Relaxed structures from a DFT study of the reaction Sn (adatom) + Si (top layer) → Sn (top layer) + Si (adatom) (incorporation of an adatom) on clean Si(001)-2×1, strained by −3.0% in its plane

They can include metastable forms and reference structures, such as a clean host or a free molecule. Learned potentials proposed many of the starting structures, and made any amorphous part.

A slab (H32Si112Sn), relaxed in r2SCAN+rVV10 with the first 64 atoms held:
145
Lattice="14.9135 0 0 0 14.9135 0 0 0 25" pbc="T T F"
H 1.864 0.753 6
H 5.593 0.753 6
H 9.321 0.753 6
H 13.049 0.753 6
H 1.864 2.975 6
H 5.593 2.975 6
H 9.321 2.975 6
H 13.049 2.975 6
H 1.864 4.482 6
H 5.593 4.482 6
H 9.321 4.482 6
H 13.049 4.482 6
H 1.864 6.704 6
H 5.593 6.704 6
H 9.321 6.704 6
H 13.049 6.704 6
H 1.864 8.21 6
H 5.593 8.21 6
H 9.321 8.21 6
H 13.049 8.21 6
H 1.864 10.432 6
H 5.593 10.432 6
H 9.321 10.432 6
H 13.049 10.432 6
H 1.864 11.938 6
H 5.593 11.938 6
H 9.321 11.938 6
H 13.049 11.938 6
H 1.864 14.16 6
H 5.593 14.16 6
H 9.321 14.16 6
H 13.049 14.16 6
Si 1.864 1.864 6.993
Si 5.593 1.864 6.993
Si 9.321 1.864 6.993
Si 13.049 1.864 6.993
Si 1.864 5.593 6.993
Si 5.593 5.593 6.993
Si 9.321 5.593 6.993
Si 13.049 5.593 6.993
Si 1.864 9.321 6.993
Si 5.593 9.321 6.993
Si 9.321 9.321 6.993
Si 13.049 9.321 6.993
Si 1.864 13.049 6.993
Si 5.593 13.049 6.993
Si 9.321 13.049 6.993
Si 13.049 13.049 6.993
Si 0 1.864 8.38
Si 3.728 1.864 8.38
Si 7.457 1.864 8.38
Si 11.185 1.864 8.38
Si 0 5.593 8.38
Si 3.728 5.593 8.38
Si 7.457 5.593 8.38
Si 11.185 5.593 8.38
Si 0 9.321 8.38
Si 3.728 9.321 8.38
Si 7.457 9.321 8.38
Si 11.185 9.321 8.38
Si 0 13.049 8.38
Si 3.728 13.049 8.38
Si 7.457 13.049 8.38
Si 11.185 13.049 8.38
Si 7.388 0 9.769
Si 11.201 0.001 9.762
Si 3.782 3.728 9.776
Si 7.43 3.736 9.785
Si 11.233 3.728 9.774
Si 14.909 3.728 9.774
Si 7.41 7.447 9.756
Si 3.742 7.458 9.768
Si 11.199 7.453 9.755
Si 14.853 7.455 9.767
Si 3.776 11.188 9.76
Si 7.468 11.194 9.75
Si 11.235 11.186 9.77
Si 14.897 11.19 9.763
Si 3.743 14.908 9.772
Si 14.865 14.907 9.782
Si 9.294 0.003 11.057
Si 1.895 3.743 11.1
Si 9.338 3.755 11.094
Si 1.835 7.432 11.074
Si 9.304 7.453 11.062
Si 1.881 11.165 11.076
Si 9.346 11.166 11.094
Si 1.853 14.889 11.101
Si 13.017 0.004 11.239
Si 13.079 3.713 11.23
Si 5.583 7.429 11.211
Si 13.011 7.435 11.223
Si 5.636 11.236 11.177
Si 13.074 11.188 11.227
Si 5.557 0.016 11.252
Si 5.6 3.754 11.265
Si 1.872 1.856 12.442
Si 9.312 1.865 12.426
Si 1.779 9.301 12.435
Si 9.32 13.055 12.429
Si 1.896 5.605 12.483
Si 9.319 5.629 12.471
Si 9.292 9.287 12.454
Si 5.653 9.354 12.517
Si 1.898 13 12.477
Si 13.006 9.311 12.62
Si 5.59 1.88 12.685
Si 13.052 1.858 12.678
Si 5.548 5.615 12.718
Si 13.062 5.57 12.65
Si 5.617 13.055 12.67
Si 13.03 13.052 12.66
Si 3.702 9.349 13.74
Si 0.094 1.747 13.981
Si 7.54 1.742 13.985
Si 3.647 2.015 14
Si 11.094 1.967 13.971
Si 11.137 5.47 13.978
Si 0.078 5.703 13.97
Si 7.514 5.696 13.984
Si 14.901 9.113 13.962
Si 7.481 9.252 13.962
Si 11.096 9.402 13.958
Si 3.703 12.949 14.03
Si 11.093 12.923 13.984
Si 0.061 13.165 13.968
Si 7.549 13.209 13.989
Si 3.607 5.64 14.082
Si 0.989 3.735 14.734
Si 8.443 3.726 14.689
Si 0.789 11.12 14.675
Si 8.429 11.212 14.67
Si 10.185 14.905 14.726
Si 2.759 0.025 14.756
Si 10.305 7.429 14.813
Si 2.815 7.591 15.193
Si 3.052 11.059 15.295
Si 7.985 0.018 15.538
Si 10.642 3.719 15.493
Si 3.184 3.779 15.509
Si 0.44 7.432 15.535
Si 10.626 11.156 15.486
Si 0.545 14.903 15.503
Sn 7.86 7.492 15.918
Si 4.299 9.182 16.055

A slab (H32Si112Sn), relaxed in r2SCAN+rVV10 with the first 64 atoms held:
145
Lattice="14.9135 0 0 0 14.9135 0 0 0 25" pbc="T T F"
H 1.864 0.753 6
H 5.593 0.753 6
H 9.321 0.753 6
H 13.049 0.753 6
H 1.864 2.975 6
H 5.593 2.975 6
H 9.321 2.975 6
H 13.049 2.975 6
H 1.864 4.482 6
H 5.593 4.482 6
H 9.321 4.482 6
H 13.049 4.482 6
H 1.864 6.704 6
H 5.593 6.704 6
H 9.321 6.704 6
H 13.049 6.704 6
H 1.864 8.21 6
H 5.593 8.21 6
H 9.321 8.21 6
H 13.049 8.21 6
H 1.864 10.432 6
H 5.593 10.432 6
H 9.321 10.432 6
H 13.049 10.432 6
H 1.864 11.938 6
H 5.593 11.938 6
H 9.321 11.938 6
H 13.049 11.938 6
H 1.864 14.16 6
H 5.593 14.16 6
H 9.321 14.16 6
H 13.049 14.16 6
Si 1.864 1.864 6.993
Si 5.593 1.864 6.993
Si 9.321 1.864 6.993
Si 13.049 1.864 6.993
Si 1.864 5.593 6.993
Si 5.593 5.593 6.993
Si 9.321 5.593 6.993
Si 13.049 5.593 6.993
Si 1.864 9.321 6.993
Si 5.593 9.321 6.993
Si 9.321 9.321 6.993
Si 13.049 9.321 6.993
Si 1.864 13.049 6.993
Si 5.593 13.049 6.993
Si 9.321 13.049 6.993
Si 13.049 13.049 6.993
Si 0 1.864 8.38
Si 3.728 1.864 8.38
Si 7.457 1.864 8.38
Si 11.185 1.864 8.38
Si 0 5.593 8.38
Si 3.728 5.593 8.38
Si 7.457 5.593 8.38
Si 11.185 5.593 8.38
Si 0 9.321 8.38
Si 3.728 9.321 8.38
Si 7.457 9.321 8.38
Si 11.185 9.321 8.38
Si 0 13.049 8.38
Si 3.728 13.049 8.38
Si 7.457 13.049 8.38
Si 11.185 13.049 8.38
Si 14.912 11.195 9.745
Si 3.747 0.001 9.762
Si 14.849 0.001 9.771
Si 3.788 3.725 9.765
Si 7.46 3.732 9.784
Si 11.234 3.731 9.784
Si 14.884 3.732 9.775
Si 14.87 7.448 9.752
Si 3.743 7.454 9.759
Si 7.396 7.455 9.771
Si 11.205 7.456 9.761
Si 3.78 11.191 9.76
Si 7.435 11.189 9.765
Si 11.226 11.185 9.77
Si 7.407 14.907 9.783
Si 11.195 14.907 9.778
Si 1.843 0.004 11.061
Si 1.885 3.73 11.062
Si 9.355 3.762 11.128
Si 9.303 7.422 11.064
Si 1.844 7.454 11.064
Si 1.885 11.183 11.065
Si 9.328 11.159 11.087
Si 9.301 14.887 11.111
Si 5.56 0.008 11.243
Si 5.62 3.72 11.234
Si 5.552 7.441 11.233
Si 13.045 7.422 11.204
Si 5.607 11.2 11.224
Si 13.092 11.222 11.191
Si 13.016 0.014 11.252
Si 13.066 3.749 11.264
Si 1.866 1.867 12.425
Si 1.866 5.592 12.43
Si 1.833 9.318 12.426
Si 9.227 9.277 12.425
Si 1.872 13.052 12.419
Si 9.328 1.858 12.455
Si 9.364 5.635 12.52
Si 13.117 9.33 12.532
Si 9.339 12.994 12.496
Si 5.526 9.33 12.619
Si 5.598 1.864 12.682
Si 13.049 1.877 12.686
Si 5.593 5.573 12.662
Si 13.026 5.611 12.713
Si 5.578 13.058 12.668
Si 13.076 13.052 12.667
Si 11.143 9.341 13.727
Si 7.434 9.18 13.933
Si 7.545 1.741 13.998
Si 0.093 1.755 13.977
Si 3.642 1.983 13.978
Si 11.109 2.018 14.01
Si 3.648 5.471 13.974
Si 0.086 5.719 13.975
Si 7.523 5.68 13.977
Si 0.043 9.209 13.976
Si 3.611 9.436 13.96
Si 3.634 12.929 13.982
Si 11.161 12.966 14.026
Si 0.104 13.178 13.972
Si 7.507 13.201 14.011
Si 11.107 5.648 14.092
Si 2.738 0.003 14.723
Si 0.992 3.741 14.723
Si 8.454 3.723 14.709
Si 2.727 7.449 14.71
Si 0.969 11.179 14.712
Si 8.266 11.16 14.655
Si 10.213 0.035 14.769
Si 10.476 7.608 15.271
Si 10.542 11.068 15.284
Si 0.535 0.007 15.515
Si 8.002 0.012 15.538
Si 3.195 3.73 15.513
Si 10.643 3.787 15.508
Si 0.516 7.468 15.507
Si 3.174 11.174 15.508
Sn 7.855 7.471 15.906
Si 11.942 9.288 16.009

A slab (H32Si112Sn), relaxed in r2SCAN+rVV10 with the first 64 atoms held:
145
Lattice="14.9135 0 0 0 14.9135 0 0 0 25" pbc="T T F"
H 1.864 0.753 6
H 5.593 0.753 6
H 9.321 0.753 6
H 13.049 0.753 6
H 1.864 2.975 6
H 5.593 2.975 6
H 9.321 2.975 6
H 13.049 2.975 6
H 1.864 4.482 6
H 5.593 4.482 6
H 9.321 4.482 6
H 13.049 4.482 6
H 1.864 6.704 6
H 5.593 6.704 6
H 9.321 6.704 6
H 13.049 6.704 6
H 1.864 8.21 6
H 5.593 8.21 6
H 9.321 8.21 6
H 13.049 8.21 6
H 1.864 10.432 6
H 5.593 10.432 6
H 9.321 10.432 6
H 13.049 10.432 6
H 1.864 11.938 6
H 5.593 11.938 6
H 9.321 11.938 6
H 13.049 11.938 6
H 1.864 14.16 6
H 5.593 14.16 6
H 9.321 14.16 6
H 13.049 14.16 6
Si 1.864 1.864 6.993
Si 5.593 1.864 6.993
Si 9.321 1.864 6.993
Si 13.049 1.864 6.993
Si 1.864 5.593 6.993
Si 5.593 5.593 6.993
Si 9.321 5.593 6.993
Si 13.049 5.593 6.993
Si 1.864 9.321 6.993
Si 5.593 9.321 6.993
Si 9.321 9.321 6.993
Si 13.049 9.321 6.993
Si 1.864 13.049 6.993
Si 5.593 13.049 6.993
Si 9.321 13.049 6.993
Si 13.049 13.049 6.993
Si 0 1.864 8.38
Si 3.728 1.864 8.38
Si 7.457 1.864 8.38
Si 11.185 1.864 8.38
Si 0 5.593 8.38
Si 3.728 5.593 8.38
Si 7.457 5.593 8.38
Si 11.185 5.593 8.38
Si 0 9.321 8.38
Si 3.728 9.321 8.38
Si 7.457 9.321 8.38
Si 11.185 9.321 8.38
Si 0 13.049 8.38
Si 3.728 13.049 8.38
Si 7.457 13.049 8.38
Si 11.185 13.049 8.38
Si 0.005 11.176 9.741
Si 3.727 0.003 9.76
Si 7.382 0 9.77
Si 14.856 0.01 9.753
Si 3.786 3.728 9.765
Si 7.461 3.73 9.787
Si 11.231 3.729 9.787
Si 14.881 3.722 9.775
Si 3.758 7.456 9.759
Si 7.417 7.462 9.782
Si 11.217 7.458 9.764
Si 14.86 7.457 9.769
Si 3.784 11.189 9.76
Si 7.443 11.181 9.769
Si 11.227 11.186 9.77
Si 11.181 14.909 9.773
Si 1.828 0.002 11.068
Si 9.271 0.005 11.086
Si 1.883 3.721 11.06
Si 9.354 3.728 11.14
Si 1.855 7.453 11.056
Si 9.332 7.462 11.085
Si 1.889 11.187 11.065
Si 9.335 11.184 11.1
Si 5.537 0.024 11.229
Si 13.029 0.031 11.207
Si 5.618 3.733 11.232
Si 13.029 7.445 11.246
Si 5.569 7.457 11.24
Si 5.612 11.201 11.225
Si 13.099 11.153 11.178
Si 13.062 3.693 11.267
Si 1.852 1.864 12.436
Si 1.872 5.59 12.416
Si 1.881 9.316 12.416
Si 1.826 13.049 12.429
Si 9.34 1.839 12.491
Si 9.328 5.633 12.49
Si 9.363 9.317 12.474
Si 9.213 13.046 12.468
Si 13.114 13.034 12.53
Si 5.572 9.339 12.641
Si 5.535 13.073 12.641
Si 13.003 1.831 12.73
Si 5.583 1.881 12.67
Si 5.595 5.591 12.666
Si 13.065 5.574 12.666
Si 13.088 9.328 12.653
Si 11.156 13.033 13.746
Si 7.521 9.277 13.924
Si 0.07 1.732 13.986
Si 7.521 1.757 13.981
Si 3.637 1.995 13.981
Si 3.645 5.482 13.967
Si 11.147 5.46 14.01
Si 0.101 5.699 13.964
Si 7.519 5.719 13.999
Si 0.11 9.191 13.962
Si 11.18 9.418 14.012
Si 3.645 9.458 13.978
Si 3.605 12.953 13.96
Si 0.037 13.159 13.981
Si 7.411 13.315 14.015
Si 11.055 1.803 14.085
Si 8.256 11.311 14.632
Si 2.712 0.02 14.716
Si 0.988 3.711 14.72
Si 8.432 3.733 14.696
Si 2.746 7.467 14.71
Si 0.973 11.189 14.707
Si 10.336 7.437 14.852
Si 10.267 14.776 15.216
Si 10.509 11.307 15.285
Si 3.192 3.742 15.511
Si 10.622 3.681 15.478
Si 0.541 7.447 15.505
Si 3.178 11.209 15.506
Si 0.505 14.899 15.515
Si 7.894 0.065 15.574
Sn 7.892 7.529 15.918
Si 11.764 13.18 16.052

A slab (H32Si112Sn), relaxed in r2SCAN+rVV10 with the first 64 atoms held:
145
Lattice="14.9135 0 0 0 14.9135 0 0 0 25" pbc="T T F"
H 1.864 0.753 6
H 5.593 0.753 6
H 9.321 0.753 6
H 13.049 0.753 6
H 1.864 2.975 6
H 5.593 2.975 6
H 9.321 2.975 6
H 13.049 2.975 6
H 1.864 4.482 6
H 5.593 4.482 6
H 9.321 4.482 6
H 13.049 4.482 6
H 1.864 6.704 6
H 5.593 6.704 6
H 9.321 6.704 6
H 13.049 6.704 6
H 1.864 8.21 6
H 5.593 8.21 6
H 9.321 8.21 6
H 13.049 8.21 6
H 1.864 10.432 6
H 5.593 10.432 6
H 9.321 10.432 6
H 13.049 10.432 6
H 1.864 11.938 6
H 5.593 11.938 6
H 9.321 11.938 6
H 13.049 11.938 6
H 1.864 14.16 6
H 5.593 14.16 6
H 9.321 14.16 6
H 13.049 14.16 6
Si 1.864 1.864 6.993
Si 5.593 1.864 6.993
Si 9.321 1.864 6.993
Si 13.049 1.864 6.993
Si 1.864 5.593 6.993
Si 5.593 5.593 6.993
Si 9.321 5.593 6.993
Si 13.049 5.593 6.993
Si 1.864 9.321 6.993
Si 5.593 9.321 6.993
Si 9.321 9.321 6.993
Si 13.049 9.321 6.993
Si 1.864 13.049 6.993
Si 5.593 13.049 6.993
Si 9.321 13.049 6.993
Si 13.049 13.049 6.993
Si 0 1.864 8.38
Si 3.728 1.864 8.38
Si 7.457 1.864 8.38
Si 11.185 1.864 8.38
Si 0 5.593 8.38
Si 3.728 5.593 8.38
Si 7.457 5.593 8.38
Si 11.185 5.593 8.38
Si 0 9.321 8.38
Si 3.728 9.321 8.38
Si 7.457 9.321 8.38
Si 11.185 9.321 8.38
Si 0 13.049 8.38
Si 3.728 13.049 8.38
Si 7.457 13.049 8.38
Si 11.185 13.049 8.38
Si 3.778 3.736 9.749
Si 3.719 14.903 9.743
Si 7.4 0.001 9.764
Si 14.85 -0.001 9.764
Si 7.458 3.729 9.775
Si 11.241 3.732 9.777
Si 14.909 3.73 9.758
Si 3.769 7.451 9.778
Si 7.406 7.454 9.781
Si 11.198 7.453 9.774
Si 14.861 7.458 9.765
Si 3.786 11.189 9.765
Si 7.444 11.189 9.778
Si 11.221 11.191 9.787
Si 14.893 11.185 9.757
Si 11.197 14.909 9.767
Si 1.834 0.002 11.066
Si 9.296 0.017 11.078
Si 1.894 3.729 11.065
Si 9.355 3.766 11.11
Si 9.301 7.431 11.097
Si 1.852 7.453 11.059
Si 1.881 11.182 11.057
Si 9.327 11.188 11.128
Si 13.021 0.002 11.235
Si 13.097 3.743 11.223
Si 5.604 3.756 11.199
Si 13.03 7.464 11.233
Si 5.616 11.184 11.239
Si 13.079 11.187 11.231
Si 5.536 14.876 11.186
Si 5.586 7.428 11.276
Si 1.893 1.865 12.429
Si 9.402 1.876 12.446
Si 1.875 5.592 12.43
Si 1.866 9.319 12.418
Si 1.848 13.045 12.419
Si 5.519 1.848 12.53
Si 9.29 5.606 12.525
Si 9.316 9.289 12.461
Si 9.27 13.093 12.486
Si 13.102 1.878 12.638
Si 5.634 5.551 12.721
Si 13.066 5.602 12.654
Si 5.584 9.325 12.664
Si 13.058 9.33 12.661
Si 13.061 13.048 12.659
Si 5.561 13.054 12.67
Si 7.476 1.818 13.745
Si 0.114 1.76 13.964
Si 3.683 1.977 13.98
Si 11.2 2.07 13.976
Si 3.656 5.46 13.978
Si 11.142 5.496 13.977
Si 0.092 5.717 13.971
Si 0.091 9.208 13.966
Si 7.517 9.227 13.975
Si 3.638 9.436 13.969
Si 11.119 9.428 13.974
Si 3.617 12.923 13.969
Si 11.115 12.942 13.965
Si 0.084 13.175 13.982
Si 7.553 5.516 14.1
Si 7.461 13.181 14.052
Si 2.75 0.007 14.711
Si 10.389 0.067 14.693
Si 1.011 3.742 14.713
Si 2.748 7.444 14.713
Si 0.99 11.189 14.716
Si 8.423 11.197 14.712
Si 10.31 7.454 14.825
Si 8.372 3.578 15.171
Si 8.129 0.134 15.321
Si 0.545 0.017 15.508
Si 3.218 3.718 15.514
Si 10.742 3.76 15.531
Si 0.543 7.463 15.503
Si 3.193 11.179 15.513
Si 10.629 11.193 15.481
Sn 7.888 7.442 15.918
Si 6.873 2.012 16.046

A slab (H32Si112Sn), relaxed in r2SCAN+rVV10 with the first 64 atoms held:
145
Lattice="14.9135 0 0 0 14.9135 0 0 0 25" pbc="T T F"
H 1.864 0.753 6
H 5.593 0.753 6
H 9.321 0.753 6
H 13.049 0.753 6
H 1.864 2.975 6
H 5.593 2.975 6
H 9.321 2.975 6
H 13.049 2.975 6
H 1.864 4.482 6
H 5.593 4.482 6
H 9.321 4.482 6
H 13.049 4.482 6
H 1.864 6.704 6
H 5.593 6.704 6
H 9.321 6.704 6
H 13.049 6.704 6
H 1.864 8.21 6
H 5.593 8.21 6
H 9.321 8.21 6
H 13.049 8.21 6
H 1.864 10.432 6
H 5.593 10.432 6
H 9.321 10.432 6
H 13.049 10.432 6
H 1.864 11.938 6
H 5.593 11.938 6
H 9.321 11.938 6
H 13.049 11.938 6
H 1.864 14.16 6
H 5.593 14.16 6
H 9.321 14.16 6
H 13.049 14.16 6
Si 1.864 1.864 6.993
Si 5.593 1.864 6.993
Si 9.321 1.864 6.993
Si 13.049 1.864 6.993
Si 1.864 5.593 6.993
Si 5.593 5.593 6.993
Si 9.321 5.593 6.993
Si 13.049 5.593 6.993
Si 1.864 9.321 6.993
Si 5.593 9.321 6.993
Si 9.321 9.321 6.993
Si 13.049 9.321 6.993
Si 1.864 13.049 6.993
Si 5.593 13.049 6.993
Si 9.321 13.049 6.993
Si 13.049 13.049 6.993
Si 0 1.864 8.38
Si 3.728 1.864 8.38
Si 7.457 1.864 8.38
Si 11.185 1.864 8.38
Si 0 5.593 8.38
Si 3.728 5.593 8.38
Si 7.457 5.593 8.38
Si 11.185 5.593 8.38
Si 0 9.321 8.38
Si 3.728 9.321 8.38
Si 7.457 9.321 8.38
Si 11.185 9.321 8.38
Si 0 13.049 8.38
Si 3.728 13.049 8.38
Si 7.457 13.049 8.38
Si 11.185 13.049 8.38
Si 14.879 3.717 9.746
Si 7.444 0.007 9.773
Si 11.235 0.006 9.779
Si 14.88 0 9.771
Si 3.743 3.725 9.756
Si 7.412 3.727 9.769
Si 11.201 3.73 9.763
Si 3.782 7.461 9.763
Si 7.433 7.461 9.772
Si 11.233 7.456 9.768
Si 14.909 7.465 9.753
Si 3.754 11.187 9.768
Si 7.416 11.178 9.79
Si 11.191 11.183 9.78
Si 14.846 11.182 9.774
Si 3.776 14.91 9.76
Si 9.34 0.039 11.101
Si 1.847 3.729 11.065
Si 9.306 3.77 11.088
Si 1.886 7.455 11.068
Si 9.338 7.507 11.081
Si 1.843 11.184 11.059
Si 9.308 11.163 11.127
Si 1.878 14.909 11.06
Si 5.565 3.722 11.216
Si 13.051 3.681 11.189
Si 5.602 7.478 11.238
Si 13.087 7.482 11.204
Si 5.608 14.893 11.224
Si 5.569 11.177 11.251
Si 13.011 11.169 11.255
Si 13.065 14.907 11.262
Si 1.871 1.86 12.419
Si 1.833 5.59 12.433
Si 9.226 5.648 12.446
Si 1.864 9.324 12.426
Si 1.862 13.047 12.424
Si 9.323 13.071 12.444
Si 9.406 1.929 12.48
Si 13.12 5.573 12.528
Si 9.301 9.304 12.537
Si 5.551 1.849 12.628
Si 5.531 5.584 12.62
Si 13.057 1.863 12.69
Si 5.612 9.329 12.697
Si 13.031 9.301 12.696
Si 13.046 13.033 12.685
Si 5.593 13.05 12.678
Si 11.153 5.564 13.735
Si 7.498 1.828 13.926
Si 3.638 1.733 13.978
Si 0.102 1.977 13.97
Si 0.04 5.467 13.982
Si 3.618 5.708 13.963
Si 7.423 5.747 13.957
Si 3.643 9.193 13.972
Si 7.532 9.319 14.042
Si 0.084 9.434 13.967
Si 0.088 12.92 13.981
Si 7.54 12.951 13.996
Si 11.092 13.112 13.989
Si 3.637 13.157 13.974
Si 11.143 1.827 14.065
Si 11.125 9.142 14.087
Si 2.732 3.721 14.703
Si 8.363 3.803 14.651
Si 0.962 7.443 14.712
Si 2.737 11.17 14.72
Si 0.994 14.904 14.72
Si 8.557 14.867 14.737
Si 10.153 11.134 14.773
Si 10.629 3.805 15.277
Si 10.384 7.261 15.307
Si 0.526 3.724 15.506
Si 3.172 7.447 15.506
Si 0.533 11.173 15.514
Si 7.943 11.169 15.464
Si 3.197 14.9 15.515
Si 10.74 14.9 15.518
Sn 7.754 7.476 15.907
Si 11.934 5.654 16.009

A slab (H32Si112Sn), relaxed in r2SCAN+rVV10 with the first 64 atoms held:
145
Lattice="14.9135 0 0 0 14.9135 0 0 0 25" pbc="T T F"
H 1.864 0.753 6
H 5.593 0.753 6
H 9.321 0.753 6
H 13.049 0.753 6
H 1.864 2.975 6
H 5.593 2.975 6
H 9.321 2.975 6
H 13.049 2.975 6
H 1.864 4.482 6
H 5.593 4.482 6
H 9.321 4.482 6
H 13.049 4.482 6
H 1.864 6.704 6
H 5.593 6.704 6
H 9.321 6.704 6
H 13.049 6.704 6
H 1.864 8.21 6
H 5.593 8.21 6
H 9.321 8.21 6
H 13.049 8.21 6
H 1.864 10.432 6
H 5.593 10.432 6
H 9.321 10.432 6
H 13.049 10.432 6
H 1.864 11.938 6
H 5.593 11.938 6
H 9.321 11.938 6
H 13.049 11.938 6
H 1.864 14.16 6
H 5.593 14.16 6
H 9.321 14.16 6
H 13.049 14.16 6
Si 1.864 1.864 6.993
Si 5.593 1.864 6.993
Si 9.321 1.864 6.993
Si 13.049 1.864 6.993
Si 1.864 5.593 6.993
Si 5.593 5.593 6.993
Si 9.321 5.593 6.993
Si 13.049 5.593 6.993
Si 1.864 9.321 6.993
Si 5.593 9.321 6.993
Si 9.321 9.321 6.993
Si 13.049 9.321 6.993
Si 1.864 13.049 6.993
Si 5.593 13.049 6.993
Si 9.321 13.049 6.993
Si 13.049 13.049 6.993
Si 0 1.864 8.38
Si 3.728 1.864 8.38
Si 7.457 1.864 8.38
Si 11.185 1.864 8.38
Si 0 5.593 8.38
Si 3.728 5.593 8.38
Si 7.457 5.593 8.38
Si 11.185 5.593 8.38
Si 0 9.321 8.38
Si 3.728 9.321 8.38
Si 7.457 9.321 8.38
Si 11.185 9.321 8.38
Si 0 13.049 8.38
Si 3.728 13.049 8.38
Si 7.457 13.049 8.38
Si 11.185 13.049 8.38
Si 14.88 11.197 9.746
Si 3.776 0.003 9.76
Si 14.881 0 9.771
Si 3.753 3.726 9.767
Si 7.416 3.736 9.79
Si 11.191 3.73 9.781
Si 14.846 3.732 9.773
Si 14.908 7.448 9.753
Si 3.782 7.453 9.763
Si 7.431 7.453 9.772
Si 11.233 7.457 9.768
Si 3.744 11.188 9.756
Si 7.412 11.187 9.769
Si 11.201 11.183 9.763
Si 7.444 14.906 9.773
Si 11.236 14.907 9.78
Si 1.878 0.003 11.06
Si 1.842 3.729 11.059
Si 9.308 3.75 11.129
Si 9.337 7.408 11.081
Si 1.885 7.458 11.068
Si 9.306 11.142 11.087
Si 1.848 11.184 11.066
Si 9.34 14.871 11.102
Si 5.608 0.021 11.224
Si 5.601 7.437 11.238
Si 13.087 7.431 11.205
Si 5.565 11.192 11.217
Si 13.052 11.232 11.188
Si 13.065 0.007 11.262
Si 5.569 3.737 11.251
Si 13.011 3.745 11.255
Si 9.323 1.84 12.443
Si 1.86 1.866 12.424
Si 1.863 5.589 12.426
Si 1.833 9.323 12.433
Si 9.225 9.266 12.446
Si 1.872 13.052 12.421
Si 9.301 5.61 12.536
Si 13.119 9.341 12.527
Si 9.408 12.981 12.48
Si 5.531 9.331 12.619
Si 5.551 13.065 12.629
Si 5.593 1.864 12.677
Si 13.046 1.882 12.684
Si 5.611 5.585 12.698
Si 13.032 5.612 12.697
Si 13.059 13.05 12.69
Si 11.153 9.353 13.734
Si 7.499 13.089 13.926
Si 3.636 1.761 13.972
Si 11.092 1.806 13.987
Si 0.087 1.99 13.981
Si 7.54 1.966 13.996
Si 0.084 5.476 13.969
Si 7.532 5.593 14.04
Si 3.642 5.724 13.973
Si 3.618 9.21 13.961
Si 7.424 9.171 13.957
Si 0.039 9.443 13.981
Si 0.103 12.933 13.971
Si 3.638 13.186 13.982
Si 11.125 5.771 14.087
Si 11.145 13.085 14.064
Si 0.993 0.007 14.72
Si 8.557 0.05 14.735
Si 2.735 3.747 14.72
Si 0.962 7.467 14.712
Si 8.363 11.114 14.651
Si 2.731 11.196 14.704
Si 10.151 3.782 14.777
Si 10.385 7.655 15.306
Si 10.63 11.11 15.279
Si 3.196 0.019 15.516
Si 10.742 0.015 15.513
Si 0.532 3.737 15.516
Si 7.94 3.746 15.467
Si 3.172 7.471 15.505
Si 0.525 11.185 15.506
Sn 7.757 7.439 15.903
Si 11.937 9.26 16.008
